Relaxed structures from a DFT study of C on Si's site near the interface of nitrided SiO2 on 4H-SiC(11-20)

They can include metastable forms and reference structures, such as a clean host or a free molecule. Learned potentials proposed many of the starting structures, and made any amorphous part.

A periodic cell (C69H4N12O60Si106, charge +1, net moment 1 μB), relaxed in r2SCAN:
251
Lattice="10.6618 0 0 0 10.0772 0 0.2082 1.0451 27.3764" pbc="T T T"
C 2.777 2.169 0.535
Si 2.684 0.232 0.602
Si 0.977 2.846 0.625
Si 9.986 5.341 0.637
Si 8.044 0.425 0.702
Si 4.625 5.311 0.747
Si 6.254 7.842 0.701
C 6.327 9.715 0.686
Si 6.29 2.876 0.753
N 0.905 4.606 0.818
N 7.879 2.175 0.891
N 6.24 4.628 0.877
N 4.667 7.065 0.869
N 10.277 7.09 0.946
C 0.987 7.34 0.9
N 1.067 9.819 0.926
C 0.043 2.183 2.148
C 8.959 4.698 2.1
C 1.819 7.197 2.106
C 7.278 7.196 2.122
Si 3.663 7.781 2.139
C 3.634 9.68 2.127
C 8.994 9.722 2.136
Si 0.074 0.316 2.198
Si 5.403 0.291 2.183
C 5.372 2.172 2.222
Si 3.611 2.766 2.183
Si 8.92 2.808 2.168
C 3.606 4.674 2.193
Si 1.832 5.223 2.181
Si 7.191 5.31 2.176
Si 9.076 7.827 2.18
Si 2.744 0.244 3.705
Si 8.083 0.268 3.722
C 2.711 2.143 3.704
C 8.079 2.173 3.734
Si 0.934 2.776 3.723
Si 6.288 2.791 3.749
C 0.954 4.673 3.733
C 6.305 4.688 3.735
Si 4.513 5.297 3.746
Si 9.836 5.301 3.717
C 4.514 7.199 3.715
Si 0.954 7.815 3.737
Si 6.324 7.821 3.707
C 0.968 9.699 3.727
C 6.301 9.71 3.709
C 9.851 7.202 3.75
C 1.862 7.191 5.247
Si 0.07 0.262 5.282
Si 5.412 0.261 5.264
C 0.066 2.154 5.265
C 5.398 2.156 5.27
Si 3.618 2.771 5.266
Si 8.951 2.78 5.282
C 3.623 4.662 5.27
C 8.954 4.67 5.256
Si 1.849 5.294 5.277
Si 7.177 5.303 5.28
C 7.182 7.198 5.256
Si 3.64 7.82 5.269
Si 8.956 7.822 5.284
C 3.632 9.708 5.251
C 8.958 9.71 5.261
Si 8.067 0.262 6.814
C 2.732 2.152 6.805
C 8.062 2.156 6.815
Si 0.956 2.775 6.815
Si 6.284 2.779 6.817
C 0.957 4.665 6.806
C 6.289 4.668 6.811
Si 4.511 5.294 6.818
Si 9.843 5.297 6.81
C 4.515 7.191 6.805
C 9.848 7.192 6.806
Si 0.964 7.813 6.805
Si 6.291 7.818 6.805
C 0.963 9.701 6.809
C 6.291 9.706 6.799
Si 2.739 10.335 6.809
C 0.066 2.148 8.347
C 5.394 2.153 8.343
C 3.619 4.663 8.348
C 8.952 4.662 8.345
C 1.85 7.188 8.333
C 7.182 7.19 8.333
C 3.623 9.704 8.346
C 8.957 9.702 8.346
Si 5.401 10.336 8.345
Si 3.618 2.774 8.36
Si 8.95 2.773 8.364
Si 1.843 5.292 8.354
Si 7.176 5.297 8.355
Si 3.627 7.814 8.354
Si 8.959 7.812 8.351
Si 0.071 10.332 8.366
C 2.725 2.147 9.901
C 8.056 2.148 9.899
Si 0.945 2.766 9.9
Si 6.278 2.776 9.888
C 0.949 4.655 9.885
C 6.284 4.664 9.888
Si 4.509 5.293 9.892
Si 9.834 5.287 9.896
C 4.519 7.19 9.889
C 9.849 7.182 9.878
Si 0.966 7.806 9.882
Si 6.297 7.813 9.88
C 0.959 9.696 9.91
C 6.29 9.701 9.87
Si 2.736 10.329 9.904
Si 8.068 10.331 9.896
C 10.715 2.138 11.433
C 5.393 2.157 11.416
C 8.933 4.65 11.437
C 3.628 4.666 11.426
Si 1.841 5.276 11.426
Si 7.159 5.295 11.437
C 1.858 7.184 11.402
C 7.186 7.192 11.407
Si 3.64 7.808 11.442
Si 8.974 7.808 11.422
C 3.622 9.705 11.445
C 8.951 9.7 11.433
Si 5.41 10.333 11.41
Si 3.603 2.774 11.454
Si 8.93 2.756 11.46
Si 10.728 10.318 11.473
C 6.303 9.7 12.947
C 8.029 2.133 13.034
C 2.676 2.151 13.031
Si 0.9 2.727 13.01
Si 6.258 2.777 12.982
C 0.937 4.632 12.971
C 6.272 4.667 13.013
Si 4.487 5.296 12.995
Si 9.849 5.29 12.957
C 4.56 7.179 13.005
C 9.895 7.177 12.95
Si 1.002 7.795 12.967
Si 6.327 7.804 12.972
Si 2.714 10.343 13.001
Si 8.081 10.305 13.009
C 0.96 9.683 13.07
N 2.019 7.109 14.229
N 10.584 2.006 14.321
N 5.23 2.144 14.258
N 3.497 4.63 14.307
N 7.329 7.141 14.27
N 9.019 9.584 14.344
Si 1.886 5.375 14.412
Si 8.942 7.821 14.436
Si 5.354 10.456 14.372
Si 9 2.769 14.537
Si 3.646 2.877 14.473
C 9.001 4.672 14.542
Si 7.241 5.381 14.472
Si 3.595 7.824 14.474
C 3.655 9.69 14.475
Si 10.61 10.329 14.569
H 3.145 10.047 15.38
O 6.344 10.09 15.584
O 0.92 5.156 15.729
O 9.65 7.112 15.744
H 8.416 2.269 15.801
O 6.455 4.926 15.812
Si 9.979 5.501 15.919
O 4.188 7.31 15.895
O 3.123 2.521 15.993
O 0.455 9.879 16.082
O 4.138 4.657 17.133
Si 5.722 5.026 17.235
Si 6.381 9.992 17.168
Si 3.311 3.299 17.425
O 9.517 5.051 17.404
Si 4.621 7.574 17.429
O 5.12 9.099 17.633
O 7.762 9.318 17.598
Si 0.528 9.949 17.722
O 6.399 1.392 17.768
O 5.819 6.542 17.777
O 0.368 1.423 18.113
O 1.886 3.543 18.124
O 6.384 3.97 18.259
O 1.945 9.424 18.309
O 3.388 7.303 18.438
O 4.197 2.467 18.509
O 10.07 9.123 18.573
Si 5.806 2.532 18.717
Si 0.9 2.628 19.029
Si 9.826 4.993 18.99
Si 8.518 9.263 19.017
O 0.394 6.001 19.33
O 10.268 3.504 19.436
Si 2.723 8.454 19.356
O 7.883 8.002 19.8
O 8.57 5.462 19.915
O 8.256 10.563 19.967
O 3.946 9.195 20.108
O 6.266 2.271 20.228
O 1.698 2.089 20.329
O 1.761 7.847 20.513
Si 0.63 6.732 20.757
Si 8.397 6.838 20.777
Si 7.174 1.161 20.976
O 9.871 7.34 21.266
Si 4.549 9.745 21.494
O 6.143 10.075 21.485
O 3.791 1.066 21.74
Si 2.347 1.76 21.756
O 1.013 5.645 21.912
O 7.401 6.643 22.036
O 7.98 1.948 22.151
O 2.603 3.099 22.637
O 9.6 4.102 22.631
O 4.196 8.653 22.648
O 1.315 10.858 22.556
O 6.916 4.237 22.934
Si 8.235 3.286 23.034
Si 10.796 5.09 23.157
Si 6.768 5.815 23.288
O 5.236 6.335 23.587
Si 4.811 7.887 23.925
O 10.175 6.318 23.983
Si 1.005 10.778 24.136
Si 2.291 3.331 24.2
O 6.233 8.576 24.196
O 1.111 4.417 24.253
O 10.085 10.841 24.35
O 8.478 2.84 24.587
O 7.643 5.998 24.658
O 1.63 9.461 24.823
O 1.728 1.961 24.865
O 8.852 8.272 24.92
O 7.538 10.543 25.017
O 3.574 3.774 25.071
Si 9.06 6.673 25.064
Si 8.854 1.385 25.166
O 3.814 8.131 25.22
Si 7.415 8.955 25.186
Si 2.718 9.088 25.942
Si 4.069 4.033 26.579
O 9.506 6.196 26.562
O 7.04 8.404 26.657
O 3.353 10.402 26.684
O 9.191 1.334 26.751
O 5.62 3.508 26.796
H 0.431 3.554 26.78
O 4.143 5.66 26.814
O 1.776 8.277 27.097
H 6.003 11.099 27.164

A periodic cell (C69H4N12O60Si106, charge +3, net moment 1 μB), relaxed in r2SCAN:
251
Lattice="10.6618 0 0 0 10.0772 0 0.2082 1.0451 27.3764" pbc="T T T"
C 2.736 2.157 0.546
Si 2.747 0.231 0.571
Si 0.954 2.876 0.593
Si 8.042 0.41 0.684
Si 6.278 2.87 0.747
Si 4.601 5.307 0.744
Si 9.921 5.344 0.659
Si 6.216 7.834 0.695
C 6.325 9.706 0.689
N 0.865 4.643 0.808
N 7.858 2.155 0.889
N 6.216 4.621 0.881
N 4.635 7.063 0.892
C 1.46 8.07 0.917
N 1.172 9.434 0.911
N 9.942 7.075 0.953
C 0.065 2.089 2.09
C 8.933 4.633 2.121
Si 1.806 5.311 2.118
C 1.81 7.272 2.128
C 3.663 9.69 2.121
C 8.981 9.704 2.131
Si 0.108 0.183 2.165
Si 5.415 0.293 2.185
C 5.357 2.174 2.227
Si 3.591 2.777 2.179
Si 8.918 2.754 2.154
C 3.575 4.684 2.19
Si 7.168 5.285 2.182
C 7.18 7.178 2.163
Si 3.699 7.795 2.189
Si 8.935 7.817 2.167
Si 2.742 0.242 3.698
Si 8.085 0.258 3.716
C 2.708 2.137 3.71
C 8.07 2.151 3.738
Si 0.932 2.761 3.68
Si 6.278 2.782 3.744
C 0.945 4.675 3.699
C 6.282 4.673 3.747
Si 4.489 5.286 3.739
Si 9.82 5.277 3.695
C 9.835 7.184 3.715
Si 0.941 7.831 3.737
Si 6.293 7.814 3.722
C 0.956 9.703 3.743
C 6.302 9.704 3.719
C 4.5 7.188 3.757
Si 0.069 0.261 5.272
Si 5.408 0.255 5.258
C 5.389 2.147 5.276
C 0.061 2.154 5.252
Si 3.605 2.766 5.26
Si 8.941 2.774 5.27
C 3.607 4.654 5.274
C 8.943 4.661 5.257
Si 1.825 5.283 5.253
Si 7.161 5.294 5.272
C 1.84 7.181 5.253
C 7.171 7.188 5.264
Si 3.617 7.815 5.281
Si 8.944 7.814 5.264
C 3.624 9.7 5.255
C 8.957 9.698 5.262
C 2.724 2.145 6.811
C 8.057 2.147 6.817
Si 0.941 2.772 6.801
Si 6.271 2.774 6.811
C 0.948 4.658 6.804
C 6.28 4.661 6.816
Si 4.494 5.288 6.811
Si 9.827 5.289 6.798
C 4.503 7.184 6.817
C 9.837 7.182 6.798
Si 0.953 7.81 6.802
Si 6.284 7.813 6.805
C 0.953 9.698 6.816
C 6.284 9.698 6.803
Si 2.732 10.331 6.804
Si 8.064 10.331 6.805
C 5.389 2.147 8.348
C 10.723 2.143 8.349
C 8.947 4.656 8.349
Si 1.827 5.288 8.347
C 1.842 7.181 8.338
C 7.174 7.183 8.339
Si 8.953 7.81 8.346
C 8.951 9.695 8.348
Si 5.399 10.332 8.343
Si 3.603 2.771 8.36
Si 8.935 2.769 8.361
C 3.614 4.657 8.353
Si 7.16 5.293 8.352
Si 3.623 7.811 8.36
C 3.615 9.698 8.353
Si 0.07 10.328 8.365
C 2.721 2.143 9.91
C 8.052 2.144 9.906
Si 0.93 2.764 9.904
Si 6.263 2.773 9.891
C 0.948 4.651 9.89
C 6.283 4.659 9.893
Si 4.494 5.291 9.897
Si 9.82 5.283 9.898
C 4.513 7.185 9.9
C 9.844 7.176 9.878
Si 0.965 7.806 9.892
Si 6.297 7.812 9.887
C 0.952 9.693 9.919
C 6.284 9.697 9.875
Si 2.735 10.327 9.91
Si 8.067 10.329 9.899
C 10.714 2.137 11.443
C 5.389 2.155 11.422
C 8.936 4.647 11.446
C 3.626 4.663 11.434
Si 1.829 5.275 11.437
Si 7.149 5.292 11.446
C 1.855 7.178 11.411
C 7.185 7.185 11.413
Si 8.976 7.808 11.434
C 8.951 9.696 11.435
Si 5.411 10.333 11.421
Si 3.59 2.773 11.469
Si 8.919 2.754 11.471
Si 3.643 7.809 11.461
C 3.616 9.702 11.458
Si 10.732 10.319 11.488
C 6.303 9.698 12.95
C 8.028 2.132 13.043
C 2.676 2.153 13.044
Si 0.893 2.728 13.029
Si 6.251 2.778 12.994
C 0.941 4.633 12.982
C 6.273 4.667 13.017
Si 4.483 5.297 13.011
Si 9.841 5.286 12.976
C 4.56 7.178 13.016
C 9.897 7.175 12.955
Si 1.006 7.8 12.992
Si 6.33 7.806 12.99
Si 2.718 10.348 13.022
Si 8.078 10.308 13.025
C 0.956 9.684 13.08
N 2.028 7.111 14.236
N 10.58 2.008 14.329
N 5.228 2.144 14.26
N 3.493 4.629 14.311
N 7.337 7.139 14.273
N 9.03 9.579 14.339
Si 1.887 5.378 14.435
Si 5.363 10.459 14.395
Si 3.647 2.878 14.505
Si 7.239 5.378 14.491
Si 3.603 7.828 14.504
Si 8.943 7.818 14.466
C 3.66 9.694 14.49
Si 8.996 2.771 14.56
C 9.003 4.672 14.555
Si 10.62 10.335 14.6
H 3.164 10.044 15.408
O 6.377 10.094 15.578
O 0.92 5.156 15.736
H 8.406 2.256 15.812
O 6.441 4.926 15.809
O 9.661 7.111 15.753
O 4.204 7.307 15.903
O 3.131 2.521 16.01
Si 9.981 5.497 15.95
O 0.461 9.875 16.087
O 4.142 4.662 17.127
Si 6.404 10.005 17.177
Si 5.725 5.032 17.251
O 9.514 5.042 17.416
Si 4.637 7.584 17.447
Si 3.319 3.307 17.453
O 5.136 9.11 17.61
O 7.789 9.336 17.593
O 6.398 1.413 17.749
Si 0.54 9.957 17.742
O 5.837 6.55 17.773
O 0.37 1.436 18.096
O 1.884 3.554 18.117
O 6.401 3.978 18.255
O 1.968 9.439 18.291
O 3.4 7.316 18.44
O 4.212 2.483 18.527
O 10.087 9.119 18.574
Si 5.824 2.543 18.727
Si 0.904 2.633 19.029
Si 9.833 4.998 19.012
Si 8.534 9.269 19.025
O 0.399 6.013 19.325
O 10.274 3.506 19.442
Si 2.737 8.475 19.357
O 7.88 8.007 19.786
O 8.572 5.47 19.918
O 8.281 10.575 19.96
O 3.965 9.228 20.084
O 6.304 2.289 20.227
O 1.722 2.084 20.305
O 1.764 7.876 20.501
Si 0.635 6.758 20.75
Si 8.401 6.851 20.775
Si 7.208 1.175 20.979
O 9.873 7.366 21.249
Si 4.571 9.769 21.475
O 6.164 10.097 21.467
O 3.798 1.076 21.746
Si 2.354 1.772 21.744
O 1.022 5.679 21.906
O 7.411 6.643 22.031
O 8.019 1.954 22.152
O 1.3 10.882 22.529
O 2.596 3.116 22.62
O 9.629 4.12 22.641
O 4.238 8.656 22.611
O 6.945 4.232 22.946
Si 8.27 3.291 23.04
Si 10.813 5.128 23.157
Si 6.789 5.812 23.285
O 5.259 6.34 23.585
Si 4.892 7.911 23.876
O 10.181 6.351 23.984
O 6.334 8.573 24.111
Si 1.002 10.798 24.107
Si 2.282 3.354 24.18
O 1.146 4.48 24.253
O 10.088 10.781 24.36
O 8.524 2.829 24.589
O 7.654 6.011 24.658
O 1.672 2.005 24.843
O 1.723 9.516 24.783
O 8.882 8.283 25.006
O 3.574 3.75 25.066
Si 9.068 6.678 25.074
O 7.542 10.549 25.068
Si 8.876 1.372 25.17
O 3.954 8.24 25.201
Si 7.431 8.955 25.193
Si 2.88 9.251 25.85
Si 4.054 4.017 26.567
O 9.485 6.171 26.572
O 6.969 8.392 26.644
O 3.498 10.594 26.581
H 0.421 3.604 26.738
O 9.222 1.334 26.762
O 5.598 3.49 26.809
O 4.115 5.642 26.822
O 2.102 8.556 27.186
H 6 11.095 27.169

A periodic cell (C69H4N12O60Si106, charge +3, net moment 1 μB), relaxed in r2SCAN:
251
Lattice="10.6618 0 0 0 10.0772 0 0.2082 1.0451 27.3764" pbc="T T T"
C 2.713 2.092 0.546
Si 2.62 0.107 0.587
Si 0.956 2.87 0.588
Si 10.045 5.48 0.622
Si 8.034 0.409 0.686
Si 6.275 2.859 0.735
Si 4.602 5.287 0.735
Si 6.237 7.824 0.683
C 6.314 9.699 0.683
N 0.908 4.633 0.813
N 7.86 2.16 0.888
N 6.224 4.609 0.875
N 4.658 7.04 0.887
C 0.999 7.829 0.891
N 1.023 9.389 0.926
N 10.254 7.232 0.961
C 0.063 2.101 2.094
Si 8.933 2.796 2.126
C 8.984 4.703 2.078
Si 1.824 5.295 2.144
Si 7.199 5.298 2.15
C 1.821 7.219 2.134
C 7.261 7.182 2.124
C 3.627 9.658 2.126
C 8.965 9.714 2.148
Si 0.08 0.194 2.153
Si 5.388 0.278 2.165
C 5.354 2.158 2.221
Si 3.578 2.745 2.165
C 3.591 4.655 2.197
Si 3.652 7.764 2.152
Si 9.058 7.833 2.156
Si 2.733 0.225 3.694
Si 8.079 0.268 3.709
C 2.708 2.121 3.711
C 8.08 2.171 3.722
Si 0.929 2.753 3.684
Si 6.28 2.783 3.73
C 0.951 4.653 3.716
C 6.306 4.674 3.729
Si 4.505 5.279 3.728
Si 9.833 5.298 3.693
C 4.519 7.178 3.732
Si 0.964 7.808 3.736
Si 6.323 7.808 3.693
C 0.951 9.691 3.748
C 6.294 9.701 3.707
C 9.846 7.195 3.753
Si 5.408 0.249 5.251
Si 0.065 0.254 5.272
C 0.061 2.145 5.256
C 5.396 2.143 5.269
Si 3.609 2.758 5.253
Si 8.944 2.777 5.264
C 3.621 4.646 5.271
C 8.954 4.662 5.254
Si 1.837 5.274 5.257
Si 7.172 5.295 5.263
C 1.859 7.17 5.264
C 7.179 7.186 5.258
Si 3.636 7.804 5.264
Si 8.955 7.815 5.272
C 3.626 9.691 5.255
C 8.949 9.702 5.265
C 2.728 2.138 6.807
C 8.061 2.146 6.814
Si 0.945 2.767 6.8
Si 6.277 2.771 6.805
C 0.954 4.652 6.808
C 6.289 4.657 6.81
Si 4.503 5.283 6.809
Si 9.835 5.289 6.799
C 4.513 7.177 6.815
C 9.844 7.181 6.81
Si 0.961 7.804 6.804
Si 6.291 7.81 6.798
C 0.956 9.691 6.818
C 6.285 9.695 6.8
Si 2.735 10.324 6.803
Si 8.065 10.332 6.807
C 0.064 2.138 8.35
C 5.393 2.142 8.343
C 3.62 4.652 8.35
C 8.953 4.652 8.348
Si 1.835 5.282 8.35
Si 7.168 5.289 8.349
C 1.848 7.175 8.342
C 7.179 7.179 8.336
C 8.953 9.692 8.349
Si 5.401 10.328 8.342
Si 3.609 2.766 8.355
Si 8.941 2.767 8.357
Si 3.627 7.806 8.357
Si 8.958 7.806 8.351
C 3.618 9.692 8.353
Si 0.071 10.324 8.368
C 2.725 2.137 9.907
C 8.056 2.139 9.905
Si 0.937 2.759 9.903
Si 6.269 2.768 9.887
C 0.952 4.646 9.891
C 6.288 4.654 9.89
Si 4.501 5.285 9.895
Si 9.826 5.278 9.899
C 4.517 7.179 9.899
C 9.847 7.172 9.883
Si 0.968 7.801 9.894
Si 6.301 7.807 9.884
C 0.955 9.687 9.919
C 6.287 9.691 9.873
Si 2.738 10.322 9.911
Si 8.069 10.325 9.901
C 5.394 2.149 11.418
C 10.719 2.131 11.443
C 8.94 4.641 11.447
C 3.63 4.657 11.431
Si 1.834 5.269 11.439
Si 7.153 5.286 11.446
C 1.858 7.173 11.413
C 7.188 7.18 11.412
Si 8.979 7.803 11.436
C 8.954 9.69 11.436
Si 5.414 10.328 11.421
Si 8.925 2.749 11.469
Si 3.595 2.768 11.465
Si 3.646 7.803 11.46
C 3.619 9.696 11.457
Si 10.735 10.315 11.491
C 2.682 2.147 13.04
C 8.033 2.126 13.042
Si 0.898 2.722 13.029
Si 6.255 2.772 12.992
C 0.945 4.626 12.984
C 6.277 4.66 13.017
Si 4.486 5.291 13.011
Si 9.843 5.28 12.979
C 4.561 7.172 13.016
C 9.899 7.169 12.957
Si 1.009 7.795 12.994
Si 6.333 7.799 12.99
C 6.306 9.691 12.95
Si 2.722 10.342 13.023
Si 8.082 10.304 13.027
C 0.959 9.678 13.082
N 2.031 7.105 14.236
N 10.585 2.001 14.33
N 5.231 2.137 14.258
N 3.494 4.623 14.308
N 7.338 7.132 14.273
N 9.032 9.572 14.339
Si 1.887 5.373 14.439
Si 5.367 10.452 14.398
Si 3.65 2.871 14.504
Si 7.24 5.37 14.496
Si 3.606 7.822 14.506
Si 8.945 7.812 14.469
C 3.663 9.688 14.491
Si 9.001 2.766 14.562
C 9.005 4.666 14.558
Si 10.623 10.33 14.607
H 3.169 10.039 15.408
O 6.378 10.084 15.582
O 0.92 5.154 15.74
H 8.41 2.247 15.811
O 6.444 4.918 15.816
O 9.661 7.107 15.756
O 4.204 7.299 15.904
O 3.127 2.515 16.005
Si 9.98 5.493 15.959
O 0.457 9.866 16.095
O 4.139 4.653 17.122
Si 6.397 9.998 17.183
Si 5.721 5.022 17.258
O 9.505 5.042 17.423
Si 3.311 3.301 17.451
Si 4.63 7.576 17.452
O 5.126 9.104 17.61
O 7.778 9.329 17.608
O 6.388 1.409 17.746
O 5.83 6.542 17.777
Si 0.532 9.952 17.754
O 0.365 1.433 18.093
O 1.873 3.552 18.107
O 6.389 3.968 18.267
O 1.958 9.43 18.305
O 3.39 7.309 18.438
O 4.199 2.473 18.523
O 10.074 9.123 18.587
Si 5.809 2.53 18.734
Si 0.898 2.631 19.027
Si 9.821 4.994 19.023
Si 8.521 9.262 19.043
O 0.388 6.008 19.332
O 10.265 3.5 19.441
Si 2.731 8.463 19.368
O 7.873 7.995 19.799
O 8.562 5.462 19.934
O 8.254 10.562 19.982
O 3.964 9.204 20.098
O 6.272 2.262 20.234
O 1.724 2.083 20.296
O 1.758 7.86 20.509
Si 0.628 6.745 20.762
Si 8.392 6.844 20.795
Si 7.177 1.159 21.003
O 9.868 7.357 21.261
Si 4.545 9.739 21.505
O 6.139 10.08 21.503
Si 2.333 1.759 21.743
O 3.769 1.047 21.759
O 1.013 5.658 21.91
O 7.404 6.651 22.057
O 7.987 1.954 22.165
O 1.256 10.884 22.511
O 2.581 3.101 22.62
O 9.611 4.113 22.645
O 4.187 8.623 22.63
Si 8.249 3.293 23.049
O 6.929 4.241 22.957
Si 10.803 5.111 23.164
Si 6.777 5.817 23.311
O 5.244 6.327 23.612
Si 4.802 7.879 23.919
O 10.183 6.345 23.982
Si 0.971 10.774 24.093
Si 2.265 3.323 24.183
O 6.213 8.596 24.184
O 1.129 4.45 24.259
O 10.055 10.798 24.345
O 8.498 2.84 24.601
O 7.657 6.011 24.681
O 1.656 9.467 24.734
O 1.663 1.967 24.838
O 8.834 8.307 24.896
O 3.56 3.716 25.069
Si 9.07 6.716 25.057
O 7.508 10.562 25.055
Si 8.847 1.375 25.164
O 3.812 8.123 25.218
Si 7.393 8.968 25.173
Si 2.701 9.099 25.894
Si 4.038 3.964 26.573
O 9.535 6.3 26.571
O 7.021 8.39 26.646
O 3.363 10.43 26.629
H 0.402 3.612 26.742
O 9.196 1.327 26.757
O 5.594 3.46 26.807
O 4.105 5.59 26.84
O 1.812 8.394 27.105
H 5.996 11.079 27.155
